Relaxed surfaces of ZnMg6B30Ti11Cd3Cs (P31m)

Miller indices refer to the conventional cell with roughly a = 5.3 Å, c = 26.4 Å. A slab's termination, or an adsorbate's site, needn't be the most stable one. Unless it was free, the lattice is the bulk crystal's, which may come from another functional.

A (0001) slab (60 B, 6 Cd, 2 Cs, 12 Mg, 22 Ti and 2 Zn atoms), relaxed in r2SCAN with the first 90 atoms held:
104
Lattice="5.2562 0 0 0 9.1039 0 0 0 42.6205" pbc="T T F"
B 1.767 0 13.621
B 3.49 0 13.621
B 0.883 1.53 13.621
B 4.373 1.53 13.621
B 1.745 3.022 13.621
B 3.511 3.022 13.621
B 0.862 4.552 13.621
B 4.395 4.552 13.621
B 1.745 6.082 13.621
B 3.511 6.082 13.621
B 0.883 7.574 13.621
B 4.373 7.574 13.621
Mg 0 0 15.231
Ti 2.628 1.517 15.238
Ti 0 3.035 15.238
Mg 2.628 4.552 15.231
Ti 0 6.069 15.238
Ti 2.628 7.587 15.238
B 1.757 0 16.901
B 3.499 0 16.9
B 0.878 1.522 16.9
B 4.378 1.521 16.901
B 1.75 3.03 16.901
B 3.507 3.03 16.9
B 0.871 4.552 16.9
B 4.385 4.552 16.901
B 1.75 6.073 16.901
B 3.507 6.073 16.9
B 0.878 7.582 16.9
B 4.378 7.582 16.901
Ti 0 0 18.515
Ti 2.628 1.517 18.506
Ti 0 3.035 18.506
Ti 2.628 4.552 18.515
Ti 0 6.069 18.506
Ti 2.628 7.587 18.506
B 1.753 0 20.122
B 3.504 0 20.121
B 0.876 1.518 20.121
B 4.38 1.518 20.122
B 1.752 3.034 20.122
B 3.504 3.034 20.121
B 0.875 4.552 20.121
B 4.381 4.552 20.122
B 1.752 6.07 20.122
B 3.504 6.07 20.121
B 0.876 7.586 20.121
B 4.38 7.586 20.122
Ti 0 0 21.741
Ti 2.628 1.517 21.731
Ti 0 3.035 21.731
Ti 2.628 4.552 21.741
Ti 0 6.069 21.731
Ti 2.628 7.587 21.731
B 1.752 0 23.34
B 3.504 0 23.338
B 0.876 1.517 23.338
B 4.38 1.517 23.34
B 1.752 3.035 23.34
B 3.504 3.035 23.338
B 0.876 4.552 23.338
B 4.38 4.552 23.34
B 1.752 6.069 23.34
B 3.504 6.069 23.338
B 0.876 7.587 23.338
B 4.38 7.587 23.34
Ti 0 0 24.944
Ti 2.628 1.517 24.948
Ti 0 3.035 24.948
Ti 2.628 4.552 24.944
Ti 0 6.069 24.948
Ti 2.628 7.587 24.948
B 3.505 0 26.549
B 0.876 1.517 26.549
B 3.504 3.035 26.549
B 0.877 4.552 26.549
B 3.504 6.069 26.549
B 0.876 7.587 26.549
B 1.751 0 26.553
B 4.38 1.517 26.553
B 1.752 3.035 26.553
B 4.379 4.552 26.553
B 1.752 6.069 26.553
B 4.38 7.587 26.553
Mg 0 0 28.318
Mg 2.628 1.517 28.307
Mg 0 3.035 28.307
Mg 2.628 4.552 28.318
Mg 0 6.069 28.307
Mg 2.628 7.587 28.307
Cs 5.254 0 8.469
Mg 2.628 1.515 11.896
Mg 0 3.034 11.911
Zn 2.628 4.552 11.936
Mg 0 6.07 11.911
Mg 2.628 7.589 11.896
Zn 0 0 11.987
Cd 1.74 2.983 30.777
Cd 1.74 6.121 30.777
Cd 1.747 0 30.998
Cd 4.371 1.519 31.005
Cd 4.37 4.552 30.991
Cd 4.371 7.585 31.005
Cs 1.746 4.552 34.127

A (0001) slab (30 B, 3 Cd, 1 Cs, 6 Mg, 11 Ti and 1 Zn atoms), relaxed in r2SCAN with the first 42 atoms held:
52
Lattice="5.2562 0 0 -2.6281 4.552 0 0 0 39.0622" pbc="T T F"
B 1.767 0 13.621
B 3.49 0 13.621
B -0.883 1.53 13.621
B 0.883 1.53 13.621
B -1.745 3.022 13.621
B 1.745 3.022 13.621
Mg 0 0 15.231
Ti 2.628 1.517 15.238
Ti 0 3.035 15.238
B 1.757 0 16.901
B 3.499 0 16.9
B -0.878 1.521 16.901
B 0.878 1.522 16.9
B -1.75 3.03 16.9
B 1.75 3.03 16.901
Ti 0 0 18.515
Ti 2.628 1.517 18.506
Ti 0 3.035 18.506
B 1.753 0 20.122
B 3.504 0 20.121
B -0.876 1.518 20.122
B 0.876 1.518 20.121
B -1.752 3.034 20.121
B 1.752 3.034 20.122
Ti 0 0 21.741
Ti 2.628 1.517 21.731
Ti 0 3.035 21.731
B 1.752 0 23.34
B 3.504 0 23.338
B -0.876 1.517 23.34
B 0.876 1.517 23.338
B -1.752 3.035 23.338
B 1.752 3.035 23.34
Ti 0 0 24.944
Ti 2.628 1.517 24.948
Ti 0 3.035 24.948
B 3.505 0 26.549
B 0.876 1.517 26.549
B -1.752 3.035 26.549
B 1.751 0 26.553
B -0.876 1.517 26.553
B 1.752 3.035 26.553
Cs 0 0 8.347
Mg 2.628 1.517 11.887
Mg 0 3.035 11.887
Zn 0 0 11.981
Mg 0 0 28.31
Mg 2.628 1.517 28.311
Mg 0 3.035 28.311
Cd 1.752 0 30.937
Cd -0.876 1.517 30.937
Cd 1.752 3.035 30.937

A (10-11) slab (90 B, 9 Cd, 3 Cs, 18 Mg, 33 Ti and 3 Zn atoms), relaxed in r2SCAN with the first 73 atoms held:
156
Lattice="5.2562 0 0 2.6281 26.6324 0 0 0 31.1447" pbc="T T F"
Mg 5.256 15.617 12.488
B 0.875 7.292 12.584
B 4.381 7.292 12.584
Mg 2.628 25.573 12.675
Ti 2.628 8.888 12.861
Cd 6.996 18.148 12.905
B 1.745 0.625 12.98
B 3.511 0.626 12.98
B 4.38 10.464 13.134
B 6.133 10.462 13.134
Ti 5.256 2.221 13.244
Ti 2.628 12.044 13.408
B 1.75 3.859 13.532
B 3.507 3.858 13.532
B 4.379 13.629 13.683
B 6.133 13.625 13.682
Ti 5.256 5.441 13.803
Mg 2.628 15.368 13.985
B 1.752 7.033 14.079
B 3.504 7.033 14.079
Mg 5.256 25.313 14.17
Ti 5.256 8.619 14.354
Cd 4.405 17.885 14.421
B 0.883 0.371 14.45
B 4.373 0.37 14.45
B 1.752 10.204 14.629
B 3.504 10.203 14.628
Ti 2.628 1.961 14.739
Ti 5.256 11.788 14.904
B 0.878 3.601 15.019
B 4.378 3.601 15.019
Cs 2.628 21.391 15.029
B 1.752 13.37 15.178
B 3.504 13.366 15.177
Ti 2.628 5.182 15.298
Mg 5.256 15.098 15.478
B 0.876 6.773 15.573
B 4.38 6.774 15.573
Zn 2.628 25.114 15.675
Ti 2.628 8.359 15.849
Cd 1.74 17.622 15.937
B 1.767 0.109 15.958
B 3.49 0.109 15.958
B 4.38 9.945 16.124
B 6.132 9.943 16.124
Mg 5.256 1.696 16.233
Ti 2.628 11.529 16.399
B 1.757 3.341 16.518
B 3.499 3.341 16.518
B 4.38 13.111 16.674
B 6.132 13.107 16.673
Ti 5.256 4.931 16.794
Mg 2.628 14.839 16.973
B 1.753 6.514 17.069
B 3.504 6.514 17.069
Mg 5.256 24.795 17.16
Ti 5.256 8.11 17.346
Cd 4.368 17.37 17.39
B 3.511 26.48 17.465
B 7.001 26.48 17.465
B 1.752 9.686 17.619
B 3.504 9.684 17.619
Ti 2.628 1.443 17.729
Ti 5.256 11.265 17.893
B 0.878 3.08 18.017
B 4.378 3.081 18.017
B 3.505 12.847 18.167
B 1.751 12.851 18.168
Ti 2.628 4.663 18.288
Mg 5.256 14.59 18.47
B 0.876 6.255 18.564
B 4.38 6.255 18.564
Mg 2.628 24.535 18.655
Mg 2.625 0.297 7.834
B 0.804 1.482 8.534
B 4.448 1.483 8.534
Ti 2.627 3.136 8.781
B 0.842 4.627 9.091
B 4.413 4.627 9.091
Ti 2.628 6.259 9.329
B 0.846 7.825 9.63
B 4.41 7.825 9.63
Mg 2.62 26.156 9.649
B 1.766 1.26 9.947
B 3.486 1.259 9.947
Ti 2.628 9.398 9.869
Cs 4.652 22.138 10.018
B 4.408 10.978 10.178
B 6.104 10.981 10.177
Cd 6.981 18.889 10.154
Ti 5.255 2.797 10.267
Ti 2.629 12.522 10.416
B 1.756 4.435 10.539
B 3.499 4.435 10.539
Mg 2.627 15.634 10.53
Ti 5.256 5.986 10.808
B 4.455 14.148 10.771
B 6.06 14.138 10.764
B 1.755 7.565 11.073
B 3.501 7.565 11.073
Zn 5.252 25.942 11.162
Ti 5.256 9.146 11.348
Cd 4.303 18.312 11.345
B 0.858 0.928 11.459
B 4.396 0.927 11.46
B 1.755 10.726 11.627
B 3.501 10.724 11.627
Mg 2.627 2.515 11.766
Ti 5.256 12.293 11.92
B 0.868 4.147 12.045
B 4.387 4.147 12.045
B 1.764 13.865 12.168
B 3.494 13.861 12.167
Ti 2.628 5.733 12.325
Ti 2.627 7.837 18.819
Cd 1.86 17.096 19.008
B 4.392 26.237 18.976
B 6.121 26.236 18.976
B 4.374 9.414 19.11
B 6.134 9.414 19.11
Ti 5.256 1.176 19.263
Ti 2.625 10.986 19.379
B 1.758 2.83 19.522
B 3.497 2.83 19.522
B 4.384 12.554 19.667
B 6.122 12.552 19.668
Ti 5.256 4.437 19.784
Cs 5.177 20.717 19.941
Mg 2.637 14.216 20.008
B 1.754 6.001 20.067
B 3.5 6 20.067
Ti 5.254 7.577 20.339
B 3.434 25.839 20.384
B 7.079 25.84 20.384
Cd 4.538 16.725 20.491
B 1.751 9.143 20.617
B 3.496 9.143 20.618
B 0.805 2.626 20.928
B 4.45 2.626 20.928
Ti 5.247 10.716 20.876
Zn 5.257 24.976 20.885
Mg 2.628 1.035 20.952
B 1.75 12.247 21.172
B 3.489 12.255 21.177
Ti 2.627 4.204 21.286
B 0.847 5.76 21.517
B 4.407 5.761 21.517
Mg 5.245 13.998 21.616
Ti 2.626 7.307 21.827
Cd 1.994 16.209 21.971
B 4.403 8.89 22.069
B 6.098 8.894 22.069
Ti 2.618 10.408 22.371
B 4.433 12.035 22.615
B 6.052 12.003 22.61
Mg 2.585 13.314 23.269

A (10-11) slab (90 B, 9 Cd, 3 Cs, 18 Mg, 33 Ti and 3 Zn atoms), relaxed in r2SCAN with the first 79 atoms held:
156
Lattice="5.2562 0 0 2.6281 26.6324 0 0 0 31.5813" pbc="T T F"
Mg 5.256 15.617 12.488
B 0.875 7.292 12.584
B 4.381 7.292 12.584
Mg 2.628 25.573 12.675
Ti 2.628 8.888 12.861
Cd 6.996 18.148 12.905
B 1.745 0.625 12.98
B 3.511 0.626 12.98
B 4.38 10.464 13.134
B 6.133 10.462 13.134
Ti 5.256 2.221 13.244
Ti 2.628 12.044 13.408
B 1.75 3.859 13.532
B 3.507 3.858 13.532
B 4.379 13.629 13.683
B 6.133 13.625 13.682
Ti 5.256 5.441 13.803
Mg 2.628 15.368 13.985
B 1.752 7.033 14.079
B 3.504 7.033 14.079
Mg 5.256 25.313 14.17
Ti 5.256 8.619 14.354
Cd 4.405 17.885 14.421
B 0.883 0.371 14.45
B 4.373 0.37 14.45
B 1.752 10.204 14.629
B 3.504 10.203 14.628
Ti 2.628 1.961 14.739
Ti 5.256 11.788 14.904
B 0.878 3.601 15.019
B 4.378 3.601 15.019
Cs 2.628 21.391 15.029
B 1.752 13.37 15.178
B 3.504 13.366 15.177
Ti 2.628 5.182 15.298
Mg 5.256 15.098 15.478
B 0.876 6.773 15.573
B 4.38 6.774 15.573
Zn 2.628 25.114 15.675
Ti 2.628 8.359 15.849
Cd 1.74 17.622 15.937
B 1.767 0.109 15.958
B 3.49 0.109 15.958
B 4.38 9.945 16.124
B 6.132 9.943 16.124
Mg 5.256 1.696 16.233
Ti 2.628 11.529 16.399
B 1.757 3.341 16.518
B 3.499 3.341 16.518
B 4.38 13.111 16.674
B 6.132 13.107 16.673
Ti 5.256 4.931 16.794
Mg 2.628 14.839 16.973
B 1.753 6.514 17.069
B 3.504 6.514 17.069
Mg 5.256 24.795 17.16
Ti 5.256 8.11 17.346
Cd 4.368 17.37 17.39
B 3.511 26.48 17.465
B 7.001 26.48 17.465
B 1.752 9.686 17.619
B 3.504 9.684 17.619
Ti 2.628 1.443 17.729
Ti 5.256 11.265 17.893
B 0.878 3.08 18.017
B 4.378 3.081 18.017
B 3.505 12.847 18.167
B 1.751 12.851 18.168
Ti 2.628 4.663 18.288
Mg 5.256 14.59 18.47
B 0.876 6.255 18.564
B 4.38 6.255 18.564
Mg 2.628 24.535 18.655
Ti 2.628 7.84 18.839
Cd 1.777 17.107 18.906
B 4.373 26.225 18.935
B 6.139 26.225 18.935
B 4.38 9.426 19.114
B 6.132 9.425 19.113
Mg 2.631 0.294 7.832
B 0.807 1.47 8.535
B 4.452 1.471 8.535
Ti 2.629 3.132 8.783
B 0.843 4.624 9.091
B 4.415 4.624 9.091
Ti 2.629 6.257 9.33
B 0.846 7.825 9.63
B 4.411 7.825 9.631
Mg 2.632 26.145 9.654
B 1.769 1.252 9.946
B 3.49 1.254 9.947
Ti 2.628 9.396 9.87
B 4.41 10.981 10.179
B 6.105 10.983 10.178
Ti 5.257 2.794 10.264
Ti 2.631 12.525 10.416
B 1.757 4.432 10.539
B 3.5 4.432 10.539
Cs 5.92 21.991 10.542
Mg 2.64 15.632 10.594
Ti 5.257 5.984 10.807
B 4.458 14.148 10.77
B 6.066 14.148 10.763
B 1.756 7.564 11.073
B 3.501 7.564 11.073
Zn 5.261 25.929 11.164
Ti 5.257 9.145 11.346
B 0.86 0.923 11.459
B 4.398 0.924 11.459
Cd 4.254 18.361 11.505
B 1.756 10.725 11.625
B 3.502 10.724 11.626
Mg 2.629 2.512 11.765
Ti 5.259 12.294 11.917
B 0.869 4.145 12.044
B 4.388 4.145 12.044
B 1.766 13.86 12.17
B 3.496 13.856 12.169
Ti 2.628 5.732 12.324
Ti 5.256 1.176 19.262
Ti 2.632 10.992 19.385
B 1.759 2.827 19.521
B 3.497 2.827 19.522
B 4.39 12.554 19.678
B 6.132 12.553 19.678
Ti 5.256 4.434 19.785
B 1.756 5.997 20.068
B 3.501 5.997 20.068
Mg 2.635 14.253 20.089
Cs 5.482 20.748 20.11
Ti 5.258 7.574 20.335
Cd 4.223 16.947 20.324
B 3.434 25.839 20.367
B 7.078 25.837 20.367
B 1.758 9.14 20.619
B 3.505 9.138 20.619
Zn 5.255 24.966 20.839
Mg 2.628 1.021 20.934
B 0.805 2.621 20.926
B 4.451 2.621 20.926
Ti 5.265 10.703 20.867
B 1.769 12.238 21.198
B 3.507 12.229 21.195
Ti 2.628 4.2 21.285
B 0.848 5.758 21.518
B 4.41 5.758 21.517
Mg 5.272 13.897 21.639
Ti 2.63 7.3 21.828
Cd 6.586 16.612 21.869
B 4.414 8.879 22.069
B 6.107 8.877 22.071
Ti 2.636 10.382 22.385
B 4.456 11.924 22.632
B 6.086 11.939 22.639
Cd 3.796 15.939 23.037
Mg 2.662 13.179 23.419

A (10-11) slab (150 B, 15 Cd, 5 Cs, 30 Mg, 55 Ti and 5 Zn atoms), relaxed in r2SCAN with the first 79 atoms held:
260
Lattice="5.2562 0 0 2.6281 26.6324 0 0 0 40.5512" pbc="T T F"
Mg 2.628 14.839 16.973
B 1.753 6.514 17.069
B 3.504 6.514 17.069
Mg 5.256 24.795 17.16
Ti 5.256 8.11 17.346
Cd 4.368 17.37 17.39
B 3.511 26.48 17.465
B 7.001 26.48 17.465
B 1.752 9.686 17.619
B 3.504 9.684 17.619
Ti 2.628 1.443 17.729
Ti 5.256 11.265 17.893
B 0.878 3.08 18.017
B 4.378 3.081 18.017
B 3.505 12.847 18.167
B 1.751 12.851 18.168
Ti 2.628 4.663 18.288
Mg 5.256 14.59 18.47
B 0.876 6.255 18.564
B 4.38 6.255 18.564
Mg 2.628 24.535 18.655
Ti 2.628 7.84 18.839
Cd 1.777 17.107 18.906
B 4.373 26.225 18.935
B 6.139 26.225 18.935
B 4.38 9.426 19.114
B 6.132 9.425 19.113
Ti 5.256 1.183 19.224
Ti 2.628 11.01 19.389
B 1.75 2.823 19.504
B 3.507 2.823 19.504
Cs 5.256 20.613 19.514
B 4.38 12.592 19.662
B 6.132 12.588 19.662
Ti 5.256 4.404 19.783
Mg 2.628 14.32 19.963
B 1.752 5.996 20.058
B 3.504 5.995 20.058
Zn 5.256 24.336 20.16
Ti 5.256 7.581 20.334
Cd 4.368 16.844 20.422
B 3.49 25.963 20.443
B 7.023 25.963 20.443
B 1.752 9.167 20.609
B 3.504 9.165 20.609
Mg 2.628 0.918 20.718
Ti 5.256 10.751 20.884
B 0.871 2.563 21.003
B 4.385 2.563 21.003
B 1.752 12.333 21.159
B 3.504 12.329 21.158
Ti 2.628 4.153 21.279
Mg 5.256 14.061 21.458
B 0.875 5.736 21.554
B 4.381 5.736 21.554
Mg 2.628 24.017 21.645
Ti 2.628 7.332 21.831
Cd 1.74 16.592 21.875
B 4.373 25.702 21.95
B 6.139 25.702 21.95
B 4.38 8.908 22.104
B 6.133 8.906 22.104
Ti 5.256 0.665 22.214
Ti 2.628 10.487 22.378
B 1.75 2.303 22.502
B 3.507 2.302 22.502
B 4.379 12.073 22.653
B 6.133 12.069 22.652
Ti 5.256 3.885 22.773
B 1.752 5.477 23.049
B 3.504 5.476 23.049
Mg 2.628 13.812 22.955
Mg 5.256 23.757 23.14
Ti 5.256 7.062 23.324
Cd 4.405 16.329 23.391
B 3.511 25.447 23.42
B 7.001 25.447 23.42
B 1.752 8.648 23.599
B 3.504 8.647 23.598
Mg 2.624 0.325 7.824
B 0.804 1.525 8.526
B 4.446 1.525 8.526
Ti 2.626 3.161 8.778
B 0.843 4.649 9.105
B 4.41 4.649 9.104
Ti 2.627 6.265 9.341
B 0.848 7.812 9.644
B 4.407 7.812 9.643
Mg 2.621 26.185 9.614
B 1.765 1.291 9.936
B 3.486 1.29 9.936
Ti 2.627 9.366 9.872
B 4.405 10.924 10.174
B 6.106 10.922 10.175
Cs 4.845 22.234 10.248
Ti 5.254 2.819 10.274
Ti 2.627 12.441 10.386
Mg 2.631 15.436 10.354
B 1.756 4.449 10.554
B 3.498 4.448 10.554
B 4.446 14.009 10.675
B 6.061 14.025 10.677
Ti 5.255 5.987 10.83
B 1.754 7.556 11.093
B 3.5 7.556 11.092
Zn 5.252 25.971 11.137
B 0.856 0.956 11.446
B 4.396 0.956 11.446
Ti 5.256 9.118 11.368
B 1.755 10.683 11.633
B 3.5 10.682 11.633
Mg 2.627 2.538 11.771
Cd 3.093 17.923 11.848
Ti 5.258 12.24 11.908
B 0.867 4.164 12.063
B 4.387 4.164 12.063
B 1.759 13.808 12.112
B 3.495 13.795 12.11
Mg 5.229 15.647 12.196
Cd 5.767 18.897 12.213
Ti 2.627 5.736 12.346
B 0.878 7.295 12.603
B 4.377 7.295 12.603
Mg 2.624 25.588 12.602
Ti 2.628 8.868 12.893
B 1.745 0.643 12.952
B 3.508 0.642 12.952
B 4.377 10.44 13.144
B 6.134 10.438 13.144
Ti 5.255 2.249 13.257
Ti 2.627 12.012 13.404
B 1.748 3.881 13.554
B 3.507 3.88 13.554
B 4.382 13.597 13.637
B 6.128 13.596 13.636
Ti 5.255 5.453 13.844
Mg 2.622 15.346 13.812
B 1.751 7.035 14.099
B 3.505 7.034 14.099
Mg 5.252 25.313 14.137
B 0.88 0.375 14.429
B 4.373 0.374 14.429
Ti 5.256 8.608 14.388
Cd 4.374 17.795 14.513
B 1.751 10.195 14.639
B 3.505 10.195 14.639
Ti 2.627 1.969 14.733
Cs 2.537 21.324 14.786
Ti 5.256 11.777 14.915
B 0.877 3.604 15.032
B 4.378 3.604 15.032
B 1.755 13.369 15.15
B 3.501 13.367 15.149
Ti 2.628 5.184 15.317
Mg 5.255 15.062 15.393
B 0.876 6.774 15.587
B 4.38 6.774 15.587
Zn 2.628 25.099 15.667
B 1.765 0.105 15.945
B 3.49 0.104 15.945
Ti 2.628 8.357 15.867
Cd 6.977 17.555 15.867
B 4.38 9.945 16.132
B 6.132 9.944 16.131
Mg 5.256 1.691 16.232
Ti 2.627 11.532 16.396
B 1.757 3.34 16.525
B 3.498 3.339 16.525
B 4.379 13.117 16.665
B 6.132 13.112 16.664
Ti 5.256 4.936 16.805
Ti 2.629 0.397 23.709
Ti 5.257 10.238 23.884
B 0.878 2.039 23.983
B 4.38 2.039 23.983
B 1.752 11.82 24.171
B 3.505 11.822 24.172
Ti 2.629 3.62 24.255
Cs 2.385 19.819 24.289
B 0.877 5.21 24.529
B 4.382 5.211 24.529
Mg 5.253 13.533 24.495
Zn 2.63 23.577 24.619
Ti 2.63 6.798 24.802
Cd 1.688 16.024 24.763
B 4.396 25.185 24.939
B 6.118 25.185 24.939
B 0.878 8.384 25.09
B 4.382 8.386 25.09
Mg 5.257 0.143 25.2
Ti 2.631 9.974 25.385
B 1.758 1.777 25.481
B 3.501 1.777 25.481
Ti 5.258 3.378 25.733
B 4.382 11.566 25.687
B 6.134 11.551 25.684
B 1.754 4.946 26.016
B 3.507 4.946 26.016
Mg 2.613 13.286 26.037
Mg 5.259 23.23 26.138
Ti 5.259 6.535 26.278
Cd 4.105 16.47 26.293
B 3.502 24.952 26.455
B 7.013 24.954 26.455
B 1.756 8.108 26.578
B 3.509 8.107 26.578
Ti 5.258 26.534 26.698
Ti 5.261 9.686 26.861
B 0.88 1.516 26.985
B 4.38 1.516 26.985
Ti 2.631 3.102 27.232
B 1.756 11.267 27.198
B 3.507 11.268 27.201
B 0.884 4.678 27.505
B 4.38 4.679 27.506
Mg 5.244 12.967 27.62
Cd 6.567 15.673 27.562
Mg 2.634 22.902 27.555
Ti 2.633 6.252 27.765
B 4.394 24.669 27.943
B 6.122 24.67 27.944
B 0.886 7.817 28.067
B 4.384 7.817 28.066
Ti 2.629 26.24 28.235
Ti 2.637 9.386 28.367
B 1.762 1.264 28.486
B 3.499 1.265 28.487
Ti 5.26 2.86 28.734
B 4.393 10.936 28.7
B 6.136 10.939 28.699
B 1.759 4.415 29.01
B 3.506 4.415 29.01
Cd 3.756 15.517 29.018
Mg 2.621 12.618 29.138
Ti 5.263 5.974 29.277
Cs 5.718 19.213 29.299
B 3.432 24.228 29.324
B 7.083 24.225 29.323
B 1.764 7.524 29.573
B 3.511 7.523 29.573
Ti 5.272 9.072 29.843
Zn 5.256 23.368 29.825
B 0.808 1.053 29.891
B 4.454 1.054 29.891
Mg 5.258 26.085 29.903
Ti 2.632 2.63 30.244
B 1.774 10.593 30.213
B 3.512 10.583 30.207
Cd 6.19 15.025 30.4
B 0.856 4.167 30.465
B 4.409 4.165 30.465
Ti 2.635 5.69 30.784
Mg 5.277 12.253 30.761
B 0.86 7.24 31.026
B 4.417 7.248 31.028
Ti 2.643 8.727 31.359
B 4.465 10.233 31.64
B 6.093 10.271 31.645
Cd 3.37 14.245 31.677
Mg 2.684 11.482 32.455

A (10-10) slab (90 B, 9 Cd, 3 Cs, 18 Mg, 33 Ti and 3 Zn atoms), relaxed in r2SCAN with the first 52 atoms held:
156
Lattice="5.2562 0 0 0 26.2405 0 0 0 28.5192" pbc="T T F"
Ti 0 3.307 12.743
B 1.75 4.97 12.747
B 3.507 4.97 12.747
Ti 0 6.576 12.743
B 1.752 8.191 12.743
B 3.504 8.19 12.743
Ti 0 9.8 12.743
B 1.752 11.409 12.742
B 3.504 11.408 12.742
Ti 0 13.017 12.743
B 1.752 14.623 12.742
B 3.504 14.619 12.742
Mg 0 16.377 12.743
Mg 0 26.218 12.743
B 1.745 1.69 12.755
B 3.511 1.69 12.755
Cd 1.74 18.941 12.764
B 0.883 1.69 14.247
B 4.373 1.69 14.247
Cd 4.368 18.941 14.239
Ti 2.628 3.307 14.26
B 0.878 4.97 14.256
B 4.378 4.97 14.256
Ti 2.628 6.576 14.26
B 0.876 8.19 14.259
B 4.38 8.191 14.259
Ti 2.628 9.8 14.26
B 0.876 11.408 14.26
B 4.38 11.409 14.26
Ti 2.628 13.017 14.26
B 0.876 14.619 14.26
B 4.38 14.623 14.26
Mg 2.628 16.377 14.26
Mg 2.628 26.218 14.26
Zn 0 0.038 15.777
B 1.767 1.69 15.777
B 3.49 1.69 15.777
Mg 0 3.3 15.777
B 1.757 4.97 15.777
B 3.499 4.97 15.777
Ti 0 6.584 15.777
B 1.753 8.191 15.777
B 3.504 8.19 15.777
Ti 0 9.81 15.777
B 1.752 11.409 15.777
B 3.504 11.408 15.777
Ti 0 13.013 15.777
B 1.751 14.623 15.777
B 3.505 14.619 15.777
Mg 0 16.387 15.777
Cd 1.777 18.941 15.777
Cs 0 22.5 15.777
Mg 2.661 15.839 7.643
Mg 2.628 0.488 7.733
B 0.807 1.775 8.228
B 4.45 1.774 8.228
Ti 2.628 3.44 8.189
B 0.843 4.96 8.241
B 4.415 4.96 8.241
Ti 2.629 6.604 8.196
B 0.848 8.194 8.225
B 4.412 8.194 8.226
Ti 2.63 9.769 8.188
B 0.854 11.354 8.222
B 4.413 11.356 8.223
Ti 2.635 12.896 8.166
B 4.454 14.445 8.185
B 0.828 14.465 8.182
Cd 3.806 18.506 8.474
Mg 0.006 16.223 9.491
Mg 5.255 0.034 9.66
B 1.768 1.795 9.658
B 3.488 1.795 9.658
Ti 0 3.362 9.713
B 1.757 5.019 9.701
B 3.5 5.019 9.7
Ti 0.001 6.59 9.703
B 1.757 8.185 9.693
B 3.502 8.185 9.693
Ti 0.003 9.776 9.702
B 1.76 11.369 9.698
B 3.505 11.367 9.699
Ti 0.009 12.947 9.717
B 1.768 14.519 9.651
B 3.505 14.509 9.653
Cd 1.309 18.891 9.673
Cs 2.556 22.526 10.599
Mg 2.629 16.325 11.08
Zn 2.628 0.102 11.189
B 0.859 1.728 11.206
B 4.397 1.728 11.206
Mg 2.628 3.342 11.238
B 0.869 4.996 11.233
B 4.388 4.996 11.233
Ti 2.629 6.605 11.239
B 0.88 8.188 11.223
B 4.378 8.188 11.223
Ti 2.63 9.793 11.245
B 0.882 11.386 11.228
B 4.379 11.388 11.228
Ti 2.632 12.986 11.227
B 0.876 14.577 11.201
B 4.388 14.58 11.202
Cd 4.242 19.013 11.328
Cd 4.254 18.942 17.242
B 0.872 1.722 17.317
B 4.385 1.722 17.318
Ti 2.629 3.328 17.287
B 0.879 4.969 17.306
B 4.378 4.969 17.306
Ti 2.629 6.582 17.285
B 0.881 8.189 17.289
B 4.377 8.19 17.289
Ti 2.63 9.792 17.273
B 0.882 11.393 17.292
B 4.379 11.394 17.292
Ti 2.631 12.995 17.292
B 0.875 14.59 17.312
B 4.389 14.591 17.312
Mg 2.63 26.206 17.297
Mg 2.629 16.338 17.433
B 1.765 1.7 18.831
B 3.493 1.7 18.831
B 1.76 4.981 18.828
B 3.497 4.981 18.828
Ti 0.001 6.607 18.811
B 1.757 8.195 18.816
B 3.502 8.194 18.816
Ti 0.003 9.791 18.813
B 1.76 11.382 18.823
B 3.505 11.38 18.822
Ti 0.008 12.966 18.803
Mg 0.004 26.12 18.764
Ti 0.001 3.307 18.86
B 1.768 14.54 18.86
B 3.504 14.53 18.858
Cd 1.388 19.031 18.87
Mg 0.003 16.282 19.002
Cd 3.9 18.611 20.141
B 0.806 5.012 20.246
B 4.451 5.013 20.246
B 0.804 1.507 20.267
B 4.455 1.505 20.266
Ti 2.629 6.637 20.325
B 0.85 8.207 20.286
B 4.409 8.207 20.287
Ti 2.63 9.778 20.328
B 0.852 11.375 20.296
B 4.413 11.376 20.296
Ti 2.636 12.913 20.344
B 0.824 14.515 20.321
B 4.457 14.498 20.316
Cs 2.746 22.591 20.385
Mg 2.629 3.433 20.526
Mg 2.659 15.887 20.849
Zn 2.629 0.746 20.911
